Relaxed surfaces of CdSnP8 (P-1)

Miller indices refer to the conventional cell with roughly a = 5.3 Å, b = 5.2 Å, c = 7.8 Å, alpha = 90.0°, beta = 80.5°, gamma = 90.0°. A slab's termination, or an adsorbate's site, needn't be the most stable one. Unless it was free, the lattice is the bulk crystal's, which may come from another functional.

A (100) slab (3 Cd, 24 P and 3 Sn atoms), relaxed in r2SCAN with the first 12 atoms held:
30
Lattice="5.1547 0 0 0.1389 7.7382 0 0 0 30.9453" pbc="T T F"
Sn 2.297 3.124 12.712
Cd 4.944 6.993 12.712
P 1.013 0.99 14.18
P 0.695 4.928 14.29
P 2.743 7.425 14.892
P 4.214 3.664 14.988
P 5.186 1.84 15.958
P 1.641 5.817 16.054
P 3.55 0.577 16.655
P 3.232 4.514 16.765
Sn 1.948 2.38 18.234
Cd 4.595 6.249 18.234
Cd 5.044 7.541 8.293
P 1.34 1.804 8.6
P 1.171 5.419 8.718
P 4.537 4.321 9.423
P 2.785 0.457 9.508
P 0.369 2.568 10.434
P 1.961 6.407 10.534
P 3.874 1.316 11.187
P 3.653 5.219 11.222
P 0.722 0.2 19.691
P 0.406 4.242 19.823
P 3.896 2.975 20.436
P 2.454 6.711 20.518
P 4.85 1.158 21.364
P 1.339 5.084 21.65
P 2.972 3.76 22.29
P 3.391 7.663 22.278
Sn 1.541 1.731 23.301

A (100) slab (3 Cd, 24 P and 3 Sn atoms), relaxed in r2SCAN:
30
Lattice="5.1547 0 0 0.1389 7.7382 0 0 0 29.9755" pbc="T T F"
P 2.746 6.767 7.342
P 5.128 3.918 7.797
P 3.983 2.179 8.273
Cd 0.605 0.215 8.641
P 3.691 5.471 8.64
Sn 2.02 3.707 9.611
P 1.171 1.634 11.079
P 0.872 5.681 11.081
P 2.902 0.461 11.71
P 4.447 4.365 11.834
P 1.906 6.554 12.824
P 0.307 2.62 12.851
P 3.816 1.331 13.516
P 3.504 5.281 13.589
Sn 2.297 3.124 14.988
Cd 4.944 6.993 14.988
P 1.091 0.968 16.386
P 0.779 4.917 16.459
P 4.288 3.629 17.124
P 2.828 7.433 17.151
P 0.147 1.883 18.141
P 1.693 5.787 18.265
P 3.722 0.567 18.894
P 3.423 4.615 18.896
Sn 2.574 2.541 20.364
P 0.903 0.777 21.335
Cd 3.989 6.034 21.335
P 0.612 4.069 21.703
P 4.622 2.33 22.178
P 1.988 7.22 22.633

A (1-10) slab (6 Cd, 48 P and 6 Sn atoms), relaxed in r2SCAN:
60
Lattice="7.3576 0 0 1.385 15.4167 0 0 0 26.1498" pbc="T T F"
P 6.75 10.484 7.117
P 6.901 12.513 7.371
Sn 6.848 3.502 7.861
P 7.828 7.982 8.605
P 6.823 0.429 8.791
P 6.093 9.31 8.822
P 5.062 1.664 9.055
P 2.288 9.108 9.082
P 1.162 1.698 9.3
P 2.644 13.15 9.418
P 6.401 13.129 9.41
P 1.809 5.222 9.548
P 5.761 5.333 9.531
Cd 3.759 7.032 9.701
Cd 4.519 15.098 9.665
P 7.49 6.455 10.247
P 8.197 14.134 10.21
P 1.747 10.137 10.942
Sn 6.242 10.943 10.97
P 3.271 11.822 11.068
Sn 5.189 3.264 11.246
P 0.731 2.479 11.308
P 2.347 4.044 11.315
P 3.852 7.76 12.339
P 3.125 0.112 12.377
P 2.028 8.888 12.742
P 1.247 1.099 12.928
P 5.615 8.859 12.916
P 2.657 12.62 13.031
P 4.836 1.215 13.119
Cd 7.426 6.918 13.075
Cd 8.118 14.626 13.075
P 1.878 4.976 13.234
P 6.246 12.737 13.222
P 5.466 4.948 13.407
P 3.641 6.076 13.811
P 4.369 13.724 13.772
P 5.146 9.791 14.835
P 6.762 11.357 14.841
Sn 2.305 10.572 14.903
P 4.222 2.013 15.082
Sn 1.252 2.893 15.18
P 5.746 3.699 15.208
P 7.361 7.38 15.903
P 8.039 15.118 15.94
Cd 3.734 6.803 16.449
Cd 4.36 14.155 16.485
P 1.732 8.503 16.619
P 5.684 8.613 16.602
P 1.092 0.706 16.74
P 4.85 0.686 16.732
P 6.332 12.137 16.85
P 5.206 4.728 17.068
P 2.432 12.172 17.095
P 1.401 4.525 17.327
P 8.028 13.407 17.359
P 7.023 5.853 17.544
Sn 8.003 10.334 18.288
P 0.592 1.323 18.779
P 0.743 3.352 19.033

A (-111) slab (4 Cd, 32 P and 4 Sn atoms), relaxed in r2SCAN with the first 20 atoms held:
40
Lattice="7.3576 0 0 -2.674 8.9861 0 0 0 25.9734" pbc="T T F"
P 2.509 5.195 10.521
P -1.293 5.115 10.805
P 4.935 1.729 10.905
P 4.529 8.015 10.959
Sn 2.03 2.458 11.321
Cd 0.693 6.951 11.321
P -0.876 3.187 11.737
P 4.214 5.888 11.684
P 2.678 8.788 11.838
P -1.124 8.707 12.121
P 5.876 3.16 13.852
P 2.074 3.08 14.136
P -1.73 8.681 14.237
P 0.538 5.98 14.29
Sn 5.396 0.424 14.652
Cd 4.059 4.917 14.652
P 0.223 3.853 15.015
P 2.491 1.153 15.068
P -1.314 6.753 15.169
P 2.242 6.673 15.452
P -1.063 7.2 7.283
P 2.266 7.035 7.397
P 1.273 3.76 7.705
P 3.432 0.963 7.885
Sn -1.378 4.679 8.112
Cd 4.307 8.523 8.248
P 2.842 5.162 8.368
P 0.553 7.795 8.583
P 1.603 1.859 8.745
P 5.313 1.668 8.772
P 5.823 1.023 17.228
P 2.113 1.214 17.201
P 4.199 4.073 17.391
P 1.91 6.706 17.605
Cd 0.444 3.345 17.725
Sn -1.228 7.189 17.862
P 3.993 1.918 18.088
P 3.479 8.108 18.269
P 2.486 4.833 18.576
P 5.814 4.668 18.69
